Relaxed structures from a DFT study of a free-standing (-111) film of 6 cation layers cut from monoclinic (P21/c) ZrO2; bare, doped with 2 Gd for Zr and 1 O vacancy per 44 Å² cell

They can include metastable forms, forms that only their symmetry keeps from distorting, and reference structures, such as a clean host or a free molecule. Many lattices were held, and may come from another functional. Learned potentials proposed many of the starting structures, and made any amorphous part.

A film (2 Gd, 47 O and 22 Zr atoms), relaxed in r2SCAN+rVV10:
71
Lattice="6.7597 0 0 3.2553 6.5656 0 0 0 32" pbc="T T F"
O 8.574 4.406 6.984
O 5.587 3.537 7.421
O 0.314 0.178 7.517
O 3.417 2.362 7.875
Zr 3.583 4.491 7.868
Zr 5.431 1.579 8.135
O 7.308 6.55 8.155
Zr 2.099 0.871 8.415
Zr 7.201 4.483 8.41
O 7.394 2.319 8.93
O 5.194 5.444 9.129
O 2.397 4.585 9.481
O 5.173 1.884 10.106
O 2.385 1.147 10.495
O 6.945 4.275 10.715
Zr 7.154 2.079 11.043
O 0.195 0.024 11.173
Zr 5.421 5.65 11.278
Zr 8.898 5.025 11.472
O 4.108 4.108 11.615
Zr 3.886 2.078 11.74
O 7.388 6.442 12.052
O 1.914 2.984 12.251
O 5.837 2.199 12.617
O 5.199 6.106 13.307
O 9.138 5.286 13.683
O 3.658 1.856 13.885
Zr 7.147 6.206 14.21
O 6.945 4.165 14.329
Zr 2.148 3.273 14.471
Zr 5.64 2.599 14.63
O 7.599 1.706 14.757
Zr 3.895 6.232 14.887
O 4.137 4.018 15.214
O 5.409 0.585 15.416
O 5.85 6.34 15.807
O 1.937 3.69 16.463
O 5.887 2.876 16.847
O 3.657 6.009 17.049
Zr 3.911 3.801 17.359
O 3.697 1.758 17.515
Zr 5.657 0.854 17.639
Zr 2.383 0.194 17.815
O 7.602 5.858 17.939
Zr 7.384 3.818 18.056
O 0.875 1.607 18.392
O 5.406 4.742 18.59
O 2.595 3.93 18.928
O 5.457 1.241 19.653
O 2.622 0.472 20.051
O 7.159 3.595 20.21
Zr 7.378 1.386 20.572
O 3.717 5.906 20.733
Zr 5.656 5.017 20.842
Zr 2.396 4.329 20.907
O 4.34 3.435 21.049
Zr 4.156 1.415 21.245
O 7.664 5.762 21.483
O 2.125 2.335 21.786
O 6.122 1.559 22.181
O 5.559 5.239 22.919
O 2.583 4.573 23.054
O 3.816 1.099 23.326
Zr 7.557 5.519 23.588
Zr 2.35 2.523 23.941
Gd 5.782 1.966 24.35
O 7.324 3.67 24.432
Gd 4.001 5.448 24.498
O 1.226 1.076 24.702
O 3.934 3.235 25.016
O 8.763 6.373 24.959

A film (2 Gd, 47 O and 22 Zr atoms), relaxed in r2SCAN+rVV10:
71
Lattice="6.7597 0 0 3.2553 6.5656 0 0 0 32" pbc="T T F"
O 8.551 4.37 6.98
O 5.565 3.5 7.415
O 0.292 0.142 7.514
O 3.395 2.325 7.868
Zr 3.561 4.455 7.865
Zr 5.409 1.544 8.131
O 7.287 6.514 8.15
Zr 2.077 0.835 8.41
Zr 7.178 4.447 8.405
O 7.373 2.284 8.925
O 5.173 5.409 9.124
O 2.375 4.549 9.477
O 5.153 1.85 10.102
O 2.365 1.113 10.49
O 6.924 4.24 10.712
Zr 7.134 2.047 11.039
O 3.431 6.556 11.169
Zr 5.402 5.616 11.274
Zr 8.879 4.993 11.468
O 4.089 4.074 11.611
Zr 3.867 2.042 11.735
O 7.368 6.408 12.048
O 1.895 2.949 12.246
O 5.818 2.163 12.613
O 5.18 6.073 13.304
O 9.12 5.253 13.679
O 3.639 1.819 13.882
Zr 7.129 6.171 14.208
O 6.926 4.129 14.322
Zr 2.129 3.238 14.464
Zr 5.621 2.562 14.626
O 7.582 1.672 14.757
Zr 3.876 6.197 14.885
O 4.118 3.983 15.206
O 5.391 0.55 15.416
O 5.833 6.296 15.805
O 1.92 3.663 16.456
O 5.867 2.846 16.843
O 3.638 5.975 17.048
Zr 3.894 3.767 17.349
O 3.679 1.722 17.494
Zr 5.637 0.822 17.646
Zr 2.365 0.168 17.812
Zr 7.368 3.781 18.047
O 7.588 5.825 17.951
O 0.854 1.575 18.383
O 5.387 4.709 18.589
O 2.582 3.875 18.922
O 5.427 1.238 19.661
O 2.615 0.443 20.035
O 7.136 3.566 20.196
Zr 7.374 1.361 20.572
O 3.682 5.875 20.659
Zr 5.624 4.997 20.802
Zr 2.368 4.29 20.893
O 4.338 3.42 21.091
Zr 4.146 1.389 21.265
O 7.595 5.708 21.496
O 2.141 2.309 21.731
O 6.148 1.523 22.202
O 5.423 5.37 22.914
O 2.576 4.646 23.02
O 3.895 1.058 23.372
Zr 7.488 5.504 23.599
Gd 2.336 2.506 24.037
Zr 3.919 5.448 24.331
Gd 5.792 1.917 24.389
O 7.18 3.685 24.396
O 1.128 0.823 24.79
O 4.132 3.553 25.02
O 8.8 6.233 24.958

A film (2 Gd, 47 O and 22 Zr atoms), relaxed in r2SCAN+rVV10:
71
Lattice="6.7597 0 0 3.2553 6.5656 0 0 0 32" pbc="T T F"
O 8.564 4.468 6.987
O 5.569 3.626 7.427
O 0.298 0.288 7.522
Zr 3.563 4.603 7.88
O 4.004 0.09 8.043
O 3.405 2.498 8.01
Zr 5.41 1.677 8.149
Zr 2.081 0.967 8.43
Zr 7.181 4.595 8.405
O 7.379 2.422 8.957
O 5.183 5.548 9.136
O 9.105 4.813 9.466
O 5.176 1.874 10.132
O 2.371 1.21 10.518
O 6.932 4.362 10.72
Zr 7.136 2.158 11.064
O 0.2 0.118 11.307
Zr 5.411 5.723 11.302
O 4.067 4.17 11.502
Zr 8.886 5.1 11.481
Zr 3.881 2.155 11.755
O 7.379 6.509 12.1
O 1.904 3.065 12.262
O 5.804 2.401 12.618
O 5.217 5.984 13.354
O 9.122 5.298 13.718
O 3.66 1.892 13.885
Zr 7.14 6.232 14.242
Zr 2.144 3.286 14.488
O 7.552 1.704 14.581
O 6.967 4.215 14.578
Zr 5.636 2.613 14.671
Zr 3.886 6.261 14.913
O 4.122 4.033 15.276
O 5.401 0.608 15.468
O 2.564 0.027 15.799
O 1.995 3.33 16.519
O 5.855 2.782 16.899
O 3.668 5.994 17.047
Zr 3.885 3.738 17.419
O 7.542 5.797 17.746
Zr 2.37 0.196 17.83
Zr 5.674 0.766 17.754
O 3.808 1.733 18.022
Zr 7.415 3.761 18.059
O 0.803 1.587 18.492
O 5.404 4.745 18.576
O 2.555 4.087 18.877
O 5.739 0.388 19.924
O 2.415 0.337 20.007
O 7.111 3.529 20.168
Zr 7.439 1.394 20.723
Zr 5.63 4.923 20.726
O 4.286 3.559 20.989
Gd 2.307 4.648 21.026
Gd 4.08 1.364 21.273
O 2.093 2.4 21.882
O 7.11 5.588 21.983
O 4.203 6.08 21.96
O 6.097 1.844 22.257
O 2.419 4.665 23.293
O 3.876 1.189 23.537
Zr 2.388 2.678 23.908
Zr 7.415 5.653 24.072
Zr 3.996 5.772 24.112
Zr 5.809 2.08 24.222
O 1.041 1.216 24.348
O 7.233 3.587 24.454
O 4.222 3.473 24.63
O 5.729 0.052 24.997
O 5.731 5.712 25.013

A film (2 Gd, 47 O and 22 Zr atoms), relaxed in r2SCAN+rVV10:
71
Lattice="6.7597 0 0 3.2553 6.5656 0 0 0 31.9" pbc="T T F"
O 8.566 4.486 6.984
O 5.569 3.65 7.428
O 0.3 0.316 7.518
Zr 3.563 4.632 7.879
O 3.997 0.119 8.018
O 3.406 2.531 8.033
Zr 5.409 1.703 8.15
Zr 2.081 0.993 8.428
Zr 7.182 4.626 8.402
O 7.379 2.448 8.96
O 5.184 5.575 9.134
O 9.099 4.87 9.459
O 5.179 1.872 10.134
O 2.37 1.224 10.518
O 6.934 4.388 10.713
Zr 7.135 2.178 11.065
O 0.205 0.143 11.344
Zr 5.411 5.74 11.297
O 4.059 4.189 11.467
Zr 8.885 5.121 11.481
Zr 3.876 2.178 11.753
O 7.378 6.527 12.113
O 1.903 3.087 12.256
O 5.797 2.462 12.606
O 5.228 5.951 13.36
O 9.121 5.295 13.719
O 3.661 1.914 13.876
Zr 7.142 6.24 14.252
O 7.542 1.719 14.531
Zr 2.145 3.292 14.505
O 6.974 4.235 14.646
Zr 5.631 2.635 14.659
Zr 3.894 6.277 14.893
O 4.123 4.045 15.295
O 5.416 0.628 15.431
O 2.55 0.118 15.783
O 2.016 3.267 16.533
O 5.8 2.747 16.893
O 3.682 5.978 17.027
Zr 3.894 3.757 17.444
O 7.54 5.812 17.583
Zr 5.7 0.756 17.698
Zr 2.366 0.17 17.827
Zr 7.393 3.781 18.042
O 3.829 1.75 18.29
O 0.82 1.596 18.454
O 5.456 4.758 18.503
O 2.487 4.186 18.814
O 5.622 0.376 19.786
O 2.504 0.218 20.032
O 7.162 3.641 20.249
O 4.347 3.488 20.477
Zr 4.07 1.484 20.634
Gd 7.381 1.414 20.841
Zr 5.698 4.895 20.941
Gd 2.37 4.576 20.97
O 4.001 5.92 21.746
O 2.519 2.295 21.853
O 7.354 5.863 21.963
O 5.405 1.77 22.117
O 5.548 4.353 23.141
O 0.746 1.329 23.351
O 2.531 4.441 23.376
Zr 4.008 5.916 23.769
Zr 2.334 2.468 23.933
Zr 5.765 2.334 23.99
Zr 7.376 5.431 23.959
O 2.569 0.057 24.552
O 5.659 0.132 24.57
O 7.403 3.454 24.796
O 4.038 2.559 24.916

A film (2 Gd, 47 O and 22 Zr atoms), relaxed in r2SCAN+rVV10:
71
Lattice="6.7597 0 0 3.2553 6.5656 0 0 0 32.1" pbc="T T F"
O 8.611 4.449 7.024
O 5.615 3.604 7.464
O 0.344 0.265 7.559
Zr 3.612 4.578 7.918
O 3.45 2.472 8.037
O 4.052 0.067 8.088
Zr 5.456 1.655 8.186
Zr 7.229 4.572 8.442
Zr 2.126 0.944 8.465
O 7.424 2.4 8.991
O 5.228 5.525 9.173
O 2.394 4.778 9.506
O 5.219 1.864 10.167
O 2.415 1.193 10.553
O 6.976 4.343 10.757
Zr 7.181 2.141 11.098
O 0.242 0.099 11.33
Zr 5.454 5.706 11.339
Zr 8.928 5.085 11.518
O 4.113 4.153 11.554
Zr 3.923 2.137 11.79
O 7.423 6.492 12.133
O 1.947 3.048 12.297
O 5.85 2.371 12.656
O 5.259 5.988 13.387
O 9.165 5.291 13.753
O 3.701 1.877 13.921
Zr 7.183 6.221 14.278
Zr 2.188 3.275 14.518
O 0.842 1.697 14.637
O 7.008 4.202 14.59
Zr 5.68 2.603 14.703
Zr 3.926 6.251 14.951
O 4.173 4.019 15.296
O 5.445 0.606 15.504
O 5.856 6.556 15.835
O 2.041 3.366 16.548
O 5.907 2.8 16.949
O 3.7 5.961 17.075
Zr 3.947 3.739 17.437
O 7.591 5.761 17.736
Zr 5.692 0.755 17.784
Zr 2.421 0.178 17.858
O 3.821 1.715 17.919
Zr 7.487 3.753 18.09
O 0.849 1.529 18.47
O 5.442 4.747 18.653
O 2.635 4.094 18.92
O 5.547 0.449 19.98
O 2.682 0.312 20.09
O 7.243 3.582 20.221
Gd 0.733 1.34 20.761
Zr 5.738 4.862 20.756
O 4.452 3.287 20.88
Gd 2.427 4.527 21.081
Zr 4.154 1.302 21.393
O 2.328 2.355 21.962
O 7.244 5.587 22.007
O 4.316 5.8 22.05
O 5.987 1.702 22.384
O 2.445 4.563 23.388
O 3.867 1.072 23.552
Zr 2.41 2.58 23.985
Zr 7.447 5.554 24.107
Zr 4.03 5.659 24.187
Zr 5.807 1.969 24.327
O 1.054 1.099 24.365
O 7.235 3.477 24.475
O 4.22 3.328 24.757
O 5.765 5.594 25.074
O 8.984 6.52 25.076

A film (2 Gd, 47 O and 22 Zr atoms), relaxed in r2SCAN+rVV10:
71
Lattice="6.7597 0 0 3.2553 6.5656 0 0 0 32.4" pbc="T T F"
O 8.579 4.353 6.979
O 5.558 3.557 7.412
O 0.314 0.216 7.499
O 3.967 0.031 7.908
Zr 3.565 4.547 7.88
Zr 5.407 1.601 8.12
O 3.42 2.459 8.146
Zr 2.088 0.89 8.429
Zr 7.177 4.542 8.382
O 7.371 2.357 8.93
O 5.195 5.485 9.149
O 9.073 4.898 9.427
O 5.206 1.636 10.114
O 2.358 1.117 10.528
O 6.936 4.282 10.679
Zr 7.123 2.072 11.03
Zr 5.399 5.606 11.343
O 0.253 0.035 11.439
O 4.021 4.056 11.383
Zr 8.87 5.059 11.454
Zr 3.915 2.043 11.73
O 7.304 6.397 12.137
O 1.883 3.021 12.253
O 5.81 2.378 12.528
O 5.257 5.498 13.494
O 9.094 5.245 13.635
O 3.603 1.768 13.837
Zr 2.123 3.187 14.324
Zr 7.148 6.139 14.336
O 0.865 1.616 14.658
Gd 5.576 2.717 14.735
Zr 3.824 6.176 14.969
O 7.314 4.207 15.192
O 5.375 0.521 15.492
O 3.652 3.961 15.519
O 5.739 6.335 15.867
O 5.691 2.836 17.014
O 3.576 6.011 17.127
O 3.438 1.882 17.517
Zr 3.941 3.876 17.622
Zr 5.567 0.876 17.727
Zr 2.301 0.265 17.894
O 7.498 6.012 18.012
Gd 7.3 3.851 18.138
O 7.528 1.56 18.506
O 5.332 4.833 18.759
O 2.581 4.005 19.052
O 5.348 1.362 19.742
O 2.544 0.536 20.137
O 7.102 3.639 20.398
Zr 7.319 1.437 20.648
O 3.596 5.979 20.801
Zr 5.585 5.066 20.949
Zr 2.291 4.427 21.129
O 4.261 3.499 21.228
Zr 4.06 1.437 21.345
O 7.534 5.823 21.685
O 2.08 2.356 21.901
O 6.037 1.625 22.283
O 5.321 5.494 22.929
O 2.514 4.634 23.262
O 3.825 1.195 23.475
Zr 2.358 2.639 23.978
Zr 7.273 5.6 23.993
O 7.163 3.53 24.243
Zr 5.788 1.933 24.254
O 1.038 1.15 24.512
Zr 4.13 5.585 24.539
O 4.141 3.341 24.878
O 8.889 6.54 24.98
O 5.899 5.678 25.421

A film (2 Gd, 47 O and 22 Zr atoms), relaxed in r2SCAN+rVV10:
71
Lattice="6.7597 0 0 3.2553 6.5656 0 0 0 32.3" pbc="T T F"
O 8.643 4.265 7.004
O 5.597 3.496 7.398
O 0.365 0.166 7.479
O 7.248 6.559 7.82
Zr 3.616 4.487 7.919
Zr 5.471 1.538 8.1
O 3.481 2.432 8.28
Zr 2.134 0.837 8.399
Zr 7.219 4.494 8.376
O 7.426 2.315 8.92
O 5.256 5.433 9.124
O 9.089 4.969 9.434
O 5.302 1.502 10.082
O 2.337 1.005 10.494
O 6.987 4.207 10.673
Zr 7.181 1.999 11.047
O 4.051 4.029 11.262
Zr 5.47 5.536 11.338
Zr 8.891 4.976 11.466
Zr 3.928 2.023 11.605
O 3.596 6.52 11.786
O 7.375 6.447 12.025
O 1.966 2.953 12.183
O 5.798 2.328 12.445
O 5.596 5.157 13.421
O 8.725 5.03 13.742
O 3.656 1.79 13.754
Zr 7.167 6.349 14.232
Zr 2.251 3.14 14.502
O 0.881 1.777 14.59
Gd 5.633 2.756 14.614
Gd 3.844 6.15 14.765
O 5.359 0.621 15.424
O 3.952 3.948 15.351
O 5.895 6.281 15.782
O 8.433 3.757 16.386
O 5.772 2.92 16.955
O 3.6 6.036 17.087
O 3.559 1.79 17.44
Zr 3.792 3.845 17.45
Zr 5.574 0.883 17.621
Zr 2.29 0.227 17.808
O 7.509 5.912 18.007
Zr 7.276 3.863 18.087
O 7.542 1.644 18.393
O 5.307 4.781 18.623
O 2.469 3.921 18.977
O 5.344 1.332 19.645
O 2.511 0.522 20.016
O 7.05 3.629 20.254
Zr 7.295 1.426 20.53
O 3.562 5.959 20.648
Zr 5.54 5.05 20.817
Zr 2.252 4.421 21.015
O 4.227 3.487 21.119
Zr 4.036 1.428 21.225
O 7.491 5.804 21.567
O 2.042 2.352 21.781
O 6.01 1.609 22.168
O 5.273 5.511 22.8
O 2.481 4.631 23.147
O 3.79 1.191 23.349
Zr 2.323 2.635 23.857
Zr 7.233 5.597 23.868
Zr 5.751 1.929 24.136
O 7.123 3.527 24.101
O 1.004 1.153 24.413
Zr 4.091 5.585 24.415
O 4.107 3.335 24.754
O 8.85 6.537 24.859
O 5.863 5.667 25.296

A film (2 Gd, 47 O and 22 Zr atoms), relaxed in r2SCAN+rVV10:
71
Lattice="6.7597 0 0 3.2553 6.5656 0 0 0 32.6" pbc="T T F"
O 8.633 4.436 7.001
O 5.619 3.625 7.436
O 0.368 0.283 7.532
Zr 3.622 4.611 7.901
O 4.038 0.094 7.974
Zr 5.469 1.671 8.147
O 3.474 2.516 8.126
Zr 7.236 4.603 8.409
Zr 2.145 0.961 8.46
O 7.429 2.424 8.955
O 5.25 5.55 9.173
O 9.141 4.909 9.461
O 5.255 1.757 10.141
O 2.421 1.2 10.553
O 6.988 4.35 10.714
Zr 7.178 2.15 11.06
O 0.295 0.107 11.39
Zr 5.456 5.691 11.357
O 4.095 4.135 11.466
Zr 8.931 5.133 11.481
Zr 3.981 2.115 11.768
O 7.371 6.466 12.141
O 1.949 3.087 12.272
O 5.881 2.412 12.593
O 5.28 5.718 13.497
O 9.164 5.357 13.662
O 3.654 1.814 13.866
Zr 2.164 3.257 14.325
Zr 7.195 6.208 14.339
O 0.945 1.668 14.771
Gd 5.63 2.72 14.812
O 7.273 4.254 14.998
Zr 3.89 6.227 15.018
O 3.71 3.994 15.493
O 5.418 0.548 15.59
O 5.806 6.336 15.944
O 5.921 2.862 17.177
O 3.669 6.109 17.223
O 3.641 1.667 17.672
Gd 3.888 3.849 17.718
Zr 5.616 0.826 17.8
Zr 2.376 0.181 17.957
O 7.598 5.724 17.971
Zr 7.195 3.795 18.525
O 0.851 1.609 18.663
O 5.425 4.82 18.964
O 2.353 3.906 19.263
O 5.385 1.177 19.871
O 2.556 0.457 20.306
O 7.001 3.522 20.583
Zr 7.341 1.319 20.78
O 3.596 5.875 20.975
Zr 5.552 5.007 21.141
O 4.243 3.401 21.326
Zr 2.271 4.326 21.3
Zr 4.083 1.348 21.475
O 7.519 5.71 21.848
O 2.067 2.279 22.057
O 6.042 1.533 22.425
O 5.301 5.407 23.118
O 2.518 4.543 23.444
O 3.824 1.101 23.607
Zr 2.358 2.541 24.132
Zr 7.265 5.51 24.166
Zr 5.785 1.842 24.398
O 7.156 3.439 24.388
O 1.035 1.059 24.684
Zr 4.118 5.494 24.727
O 4.144 3.235 25.036
O 8.878 6.456 25.146
O 5.897 5.584 25.599
